Relaxed structures: Fd-3m HfMo2(111) on P63/mmc Ti(0001)

4 cells of HfMo2(111) on 13 of Ti(0001), with [01-1] along [7-5-20]; the film is strained by −0.9% and −0.9% in the plane and +0.7% along its normal. The learned potential PET-MAD placed the film on the substrate, for up to three pairs of terminations. DFT then relaxed up to 6 Å on each side of the interface, with the rest of the substrate held and the rest of the film rigid, and the same atoms of each slab alone.

The interface (24 Hf, 48 Mo and 65 Ti atoms), relaxed in r2SCAN+rVV10:
137
Lattice="-2.93 10.1498 0 -7.325 -7.6124 0 0 0 35.84" pbc="T T F"
Ti -7.334 -4.228 6.598
Ti -4.404 -4.228 6.598
Ti -8.799 -1.69 6.598
Ti -5.869 -1.69 6.598
Ti -2.939 -1.69 6.598
Ti -7.334 0.847 6.598
Ti -4.404 0.847 6.598
Ti -1.474 0.847 6.598
Ti -8.799 3.385 6.598
Ti -5.869 3.385 6.598
Ti -2.939 3.385 6.598
Ti -4.404 5.922 6.598
Ti -2.939 8.46 6.598
Ti -7.325 -5.922 8.769
Ti -5.86 -3.384 8.769
Ti -7.325 -0.847 8.769
Ti -4.395 -0.847 8.769
Ti -1.465 -0.847 8.769
Ti -8.79 1.691 8.769
Ti -5.86 1.691 8.769
Ti -2.93 1.691 8.769
Ti -7.325 4.228 8.769
Ti -4.395 4.228 8.769
Ti -1.465 4.228 8.769
Ti -5.86 6.765 8.769
Ti -2.93 6.765 8.769
Ti -7.325 -4.229 11.128
Ti -4.395 -4.229 11.128
Ti -8.79 -1.692 11.128
Ti -5.86 -1.692 11.128
Ti -2.93 -1.692 11.128
Ti -7.325 0.846 11.128
Ti -4.395 0.846 11.128
Ti -1.465 0.846 11.128
Ti -8.79 3.383 11.128
Ti -5.86 3.383 11.128
Ti -2.93 3.383 11.128
Ti -4.395 5.921 11.128
Ti -2.93 8.458 11.128
Ti -5.757 -3.485 13.252
Ti -8.796 1.645 13.286
Ti -2.933 1.789 13.28
Ti -7.388 4.143 13.33
Ti -1.382 4.343 13.271
Ti -1.621 -0.844 13.394
Ti -5.869 1.712 13.37
Ti -2.911 6.739 13.392
Ti -7.366 -6.186 13.521
Ti -4.372 -0.83 13.517
Ti -5.865 6.796 13.508
Ti -7.294 -0.693 13.61
Ti -4.478 4.247 13.563
Ti -7.208 -4.364 15.378
Ti -6.032 -2.276 15.535
Ti -2.453 0.903 15.616
Ti -7.603 2.179 15.631
Ti -2.346 4.026 15.64
Ti -7.102 5.365 15.644
Ti -4.233 6.024 15.633
Ti -3.232 8.793 15.629
Ti -5.462 0.294 15.696
Ti -3.245 -1.952 16.377
Ti -8.482 -0.733 16.435
Ti -4.872 3.11 16.44
Ti -6.867 -6.296 16.601
Mo -5.203 -3.922 17.906
Mo -7.739 -3.294 17.921
Mo -2.199 2.427 17.944
Mo -5.888 -1.364 18.017
Mo -1.479 -0.214 17.984
Mo -4.032 0.524 17.983
Mo -6.592 1.142 18.011
Mo -9.168 1.678 18.007
Mo -7.324 3.7 18.007
Mo -2.968 4.943 17.994
Mo -5.588 5.603 17.994
Mo -3.711 7.452 17.985
Hf -6.994 -5.89 19.621
Hf -3.332 -2.046 19.606
Hf -8.451 -0.798 19.621
Hf -4.787 3.039 19.612
Mo -6.259 -2.918 20.16
Mo -2.597 0.91 20.165
Mo -7.72 2.169 20.203
Mo -4.066 5.979 20.187
Hf -5.522 0.059 20.716
Hf -1.852 3.855 20.698
Hf -7.001 5.141 20.703
Hf -3.336 8.929 20.72
Mo -6.631 -4.389 22.351
Mo -4.8 -2.482 22.352
Mo -7.359 -1.852 22.359
Mo -2.968 -0.581 22.359
Mo -8.092 0.682 22.366
Mo -1.136 1.322 22.351
Mo -3.696 1.96 22.357
Mo -6.257 2.598 22.363
Mo -8.827 3.226 22.362
Mo -4.431 4.494 22.361
Mo -2.6 6.392 22.36
Mo -5.17 7.033 22.36
Hf -5.534 0.051 24.003
Hf -1.871 3.858 24.003
Hf -6.999 5.126 24.003
Hf -3.336 8.933 24.003
Mo -6.998 -5.871 24.548
Mo -3.335 -2.064 24.548
Mo -8.463 -0.796 24.548
Mo -4.8 3.01 24.548
Hf -6.268 -2.906 25.079
Hf -2.605 0.901 25.079
Hf -7.733 2.169 25.079
Hf -4.07 5.975 25.079
Mo -7.364 -7.346 26.72
Mo -5.532 -5.442 26.714
Mo -8.096 -4.81 26.716
Mo -3.701 -3.54 26.72
Mo -8.829 -2.272 26.72
Mo -1.87 -1.635 26.714
Mo -4.433 -1.004 26.716
Mo -6.997 -0.367 26.714
Mo -9.561 0.265 26.716
Mo -5.166 1.535 26.72
Mo -3.335 3.439 26.714
Mo -5.898 4.071 26.716
Hf -6.266 -2.897 28.338
Hf -2.604 0.909 28.338
Hf -7.731 2.178 28.338
Hf -4.069 5.984 28.338
Mo -5.53 0.058 28.866
Mo -1.867 3.865 28.866
Mo -6.995 5.133 28.866
Mo -3.332 8.939 28.866
Hf -7 -5.859 29.287
Hf -3.338 -2.053 29.287
Hf -8.465 -0.784 29.287
Hf -4.803 3.022 29.287

The strained slab of Fd-3m HfMo2(111) alone (24 Hf and 48 Mo atoms), relaxed in r2SCAN+rVV10:
72
Lattice="-2.93 10.1498 0 -7.325 -7.6124 0 0 0 25.6" pbc="T T F"
Mo -5.075 -3.974 7.175
Mo -7.765 -3.417 7.16
Mo -5.967 -1.355 7.153
Mo -1.412 -0.168 7.175
Mo -4.103 0.389 7.16
Mo -6.54 1.101 7.175
Mo -9.23 1.658 7.16
Mo -2.304 2.452 7.153
Mo -7.432 3.72 7.153
Mo -2.877 4.907 7.175
Mo -5.568 5.464 7.16
Mo -3.769 7.527 7.153
Hf -6.999 -5.876 8.688
Hf -3.336 -2.069 8.688
Hf -8.464 -0.801 8.688
Hf -4.801 3.006 8.688
Mo -6.268 -2.923 9.279
Mo -2.605 0.883 9.279
Mo -7.733 2.152 9.279
Mo -4.07 5.958 9.279
Hf -5.535 0.045 9.808
Hf -1.872 3.852 9.808
Hf -7 5.12 9.808
Hf -3.337 8.927 9.808
Mo -6.637 -4.404 11.452
Mo -4.8 -2.493 11.455
Mo -7.37 -1.858 11.456
Mo -2.975 -0.597 11.452
Mo -8.102 0.671 11.452
Mo -1.138 1.313 11.455
Mo -3.708 1.948 11.456
Mo -6.265 2.582 11.455
Mo -8.835 3.217 11.456
Mo -4.44 4.478 11.452
Mo -2.603 6.388 11.455
Mo -5.173 7.023 11.456
Hf -5.539 0.041 13.114
Hf -1.876 3.848 13.114
Hf -7.004 5.116 13.114
Hf -3.341 8.922 13.114
Mo -7.003 -5.881 13.658
Mo -3.34 -2.075 13.658
Mo -8.468 -0.806 13.658
Mo -4.805 3 13.658
Hf -6.273 -2.916 14.189
Hf -2.61 0.89 14.189
Hf -7.738 2.159 14.189
Hf -4.075 5.965 14.189
Mo -7.369 -7.357 15.83
Mo -5.537 -5.452 15.824
Mo -8.101 -4.82 15.826
Mo -3.706 -3.55 15.83
Mo -8.834 -2.282 15.83
Mo -1.875 -1.645 15.824
Mo -4.438 -1.014 15.826
Mo -7.002 -0.377 15.824
Mo -9.566 0.255 15.826
Mo -5.171 1.525 15.83
Mo -3.34 3.429 15.824
Mo -5.903 4.061 15.826
Hf -6.271 -2.907 17.448
Hf -2.609 0.899 17.448
Hf -7.736 2.168 17.448
Hf -4.074 5.974 17.448
Mo -5.535 0.048 17.976
Mo -1.872 3.854 17.976
Mo -7 5.123 17.976
Mo -3.337 8.929 17.976
Hf -7.005 -5.869 18.398
Hf -3.343 -2.063 18.398
Hf -8.47 -0.794 18.398
Hf -4.808 3.012 18.398

The interface (24 Hf, 48 Mo and 65 Ti atoms), relaxed in r2SCAN+rVV10:
137
Lattice="-2.93 10.1498 0 -7.325 -7.6124 0 0 0 35.84" pbc="T T F"
Ti -7.334 -4.228 6.792
Ti -4.404 -4.228 6.792
Ti -8.799 -1.69 6.792
Ti -5.869 -1.69 6.792
Ti -2.939 -1.69 6.792
Ti -7.334 0.847 6.792
Ti -4.404 0.847 6.792
Ti -1.474 0.847 6.792
Ti -8.799 3.385 6.792
Ti -5.869 3.385 6.792
Ti -2.939 3.385 6.792
Ti -4.404 5.922 6.792
Ti -2.939 8.46 6.792
Ti -7.325 -5.922 8.963
Ti -5.86 -3.384 8.963
Ti -7.325 -0.847 8.963
Ti -4.395 -0.847 8.963
Ti -1.465 -0.847 8.963
Ti -8.79 1.691 8.963
Ti -5.86 1.691 8.963
Ti -2.93 1.691 8.963
Ti -7.325 4.228 8.963
Ti -4.395 4.228 8.963
Ti -1.465 4.228 8.963
Ti -5.86 6.765 8.963
Ti -2.93 6.765 8.963
Ti -7.325 -4.229 11.322
Ti -4.395 -4.229 11.322
Ti -8.79 -1.692 11.322
Ti -5.86 -1.692 11.322
Ti -2.93 -1.692 11.322
Ti -7.325 0.846 11.322
Ti -4.395 0.846 11.322
Ti -1.465 0.846 11.322
Ti -8.79 3.383 11.322
Ti -5.86 3.383 11.322
Ti -2.93 3.383 11.322
Ti -4.395 5.921 11.322
Ti -2.93 8.458 11.322
Ti -7.188 -5.892 13.587
Ti -5.875 -3.291 13.649
Ti -1.515 -0.969 13.589
Ti -7.325 -0.844 13.598
Ti -4.345 -0.793 13.612
Ti -8.868 1.714 13.612
Ti -3.024 1.797 13.581
Ti -7.349 4.199 13.621
Ti -4.364 4.235 13.622
Ti -1.446 4.157 13.616
Ti -5.868 6.801 13.623
Ti -5.928 1.641 13.652
Ti -2.853 6.739 13.658
Ti -1.462 0.875 15.482
Ti -4.361 -4.329 15.797
Ti -5.777 3.468 15.806
Ti -4.5 5.958 15.824
Ti -7.217 -4.34 15.928
Ti -8.564 -1.855 15.923
Ti -5.816 -1.409 15.933
Ti -7.582 0.745 15.924
Ti -4.327 0.984 15.935
Ti -3.081 8.453 15.937
Ti -3.07 -1.665 16.084
Ti -8.728 3.252 16.071
Ti -2.841 3.508 16.056
Hf -5.191 -3.021 18.077
Hf -1.44 0.828 18.072
Hf -6.481 2.054 18.072
Mo -5.844 5.072 18.122
Hf -2.911 6.011 18.082
Mo -8.189 -3.758 18.189
Mo -4.348 -0.169 18.201
Mo -9.372 1.359 18.197
Hf -7.302 -0.856 18.91
Hf -5.806 -5.889 18.956
Hf -2.152 -2.174 18.958
Hf -3.689 2.954 18.952
Mo -4.729 -1.488 20.541
Mo -8.039 1.684 20.539
Mo -1.084 2.328 20.549
Mo -1.805 4.845 20.535
Mo -3.996 -4.04 20.551
Mo -6.595 -3.394 20.563
Mo -0.324 -0.223 20.551
Mo -2.911 0.4 20.553
Mo -5.458 1.023 20.559
Mo -6.194 3.598 20.552
Mo -4.387 5.485 20.554
Mo -2.525 7.408 20.566
Hf -5.834 -5.928 22.186
Hf -2.17 -2.129 22.188
Hf -7.3 -0.857 22.178
Hf -3.643 2.95 22.187
Mo -1.441 0.835 22.745
Mo -6.57 2.107 22.75
Mo -5.101 -2.97 22.75
Mo -2.905 5.905 22.751
Hf -8.033 -3.814 23.301
Hf -4.371 -0.007 23.301
Hf -9.498 1.261 23.301
Hf -5.836 5.068 23.301
Mo -7.301 -6.352 24.923
Mo -5.469 -4.447 24.924
Mo -3.639 -2.546 24.923
Mo -6.201 -1.915 24.924
Mo -8.766 -1.277 24.923
Mo -1.807 -0.64 24.924
Mo -6.934 0.628 24.924
Mo -2.539 1.892 24.924
Mo -5.104 2.529 24.923
Mo -7.666 3.16 24.924
Mo -3.272 4.434 24.924
Mo -4.004 6.967 24.924
Hf -8.037 -3.814 26.542
Hf -4.375 -0.008 26.542
Hf -9.502 1.26 26.542
Hf -5.84 5.067 26.542
Mo -5.839 -5.924 27.07
Mo -2.177 -2.118 27.07
Mo -7.304 -0.849 27.07
Mo -3.642 2.957 27.07
Hf -5.108 -2.964 27.66
Hf -1.445 0.842 27.66
Hf -6.573 2.111 27.66
Hf -2.91 5.917 27.66
Mo -6.97 -4.833 29.154
Mo -7.677 -2.377 29.153
Mo -3.308 -1.027 29.154
Mo -5.791 -0.422 29.151
Mo -8.435 0.242 29.154
Mo -4.014 1.429 29.153
Mo -9.142 2.698 29.153
Mo -2.128 3.385 29.151
Mo -4.773 4.048 29.154
Mo -7.256 4.653 29.151
Mo -5.479 6.504 29.153
Mo -3.593 8.46 29.151

The strained slab of Fd-3m HfMo2(111) alone (24 Hf and 48 Mo atoms), relaxed in r2SCAN+rVV10:
72
Lattice="-2.93 10.1498 0 -7.325 -7.6124 0 0 0 25.6" pbc="T T F"
Hf -5.091 -2.961 7.186
Hf -1.429 0.846 7.186
Hf -6.556 2.114 7.186
Hf -2.894 5.921 7.186
Mo -8.018 -3.79 7.603
Mo -4.355 0.016 7.603
Mo -9.483 1.285 7.603
Mo -5.82 5.091 7.603
Hf -5.821 -5.909 8.207
Hf -2.158 -2.102 8.207
Hf -7.286 -0.833 8.207
Hf -3.623 2.973 8.207
Mo -3.993 -4.013 9.779
Mo -6.554 -3.379 9.78
Mo -4.725 -1.481 9.78
Mo -0.33 -0.206 9.779
Mo -2.891 0.427 9.78
Mo -5.457 1.062 9.779
Mo -8.019 1.696 9.78
Mo -1.063 2.325 9.78
Mo -6.19 3.594 9.78
Mo -1.795 4.868 9.779
Mo -4.356 5.502 9.78
Mo -2.528 7.4 9.78
Hf -5.824 -5.921 11.412
Hf -2.161 -2.115 11.412
Hf -7.289 -0.846 11.412
Hf -3.626 2.96 11.412
Mo -5.091 -2.959 11.959
Mo -1.429 0.847 11.959
Mo -6.556 2.116 11.959
Mo -2.893 5.922 11.959
Hf -8.022 -3.805 12.523
Hf -4.359 0.001 12.523
Hf -9.487 1.27 12.523
Hf -5.824 5.076 12.523
Mo -7.29 -6.344 14.145
Mo -5.458 -4.438 14.146
Mo -3.627 -2.538 14.145
Mo -6.19 -1.906 14.145
Mo -8.755 -1.269 14.145
Mo -1.795 -0.632 14.146
Mo -6.923 0.637 14.146
Mo -2.527 1.9 14.145
Mo -5.093 2.537 14.145
Mo -7.655 3.169 14.145
Mo -3.26 4.443 14.146
Mo -3.993 6.975 14.145
Hf -8.026 -3.806 15.764
Hf -4.364 0 15.764
Hf -9.491 1.269 15.764
Hf -5.829 5.075 15.764
Mo -5.828 -5.915 16.292
Mo -2.165 -2.109 16.292
Mo -7.293 -0.84 16.292
Mo -3.63 2.966 16.292
Hf -5.096 -2.956 16.882
Hf -1.434 0.85 16.882
Hf -6.561 2.119 16.882
Hf -2.899 5.925 16.882
Mo -6.959 -4.825 18.375
Mo -7.666 -2.369 18.375
Mo -3.297 -1.019 18.375
Mo -5.779 -0.413 18.373
Mo -8.424 0.25 18.375
Mo -4.003 1.438 18.375
Mo -9.131 2.706 18.375
Mo -2.117 3.393 18.373
Mo -4.762 4.056 18.375
Mo -7.244 4.662 18.373
Mo -5.468 6.513 18.375
Mo -3.582 8.468 18.373
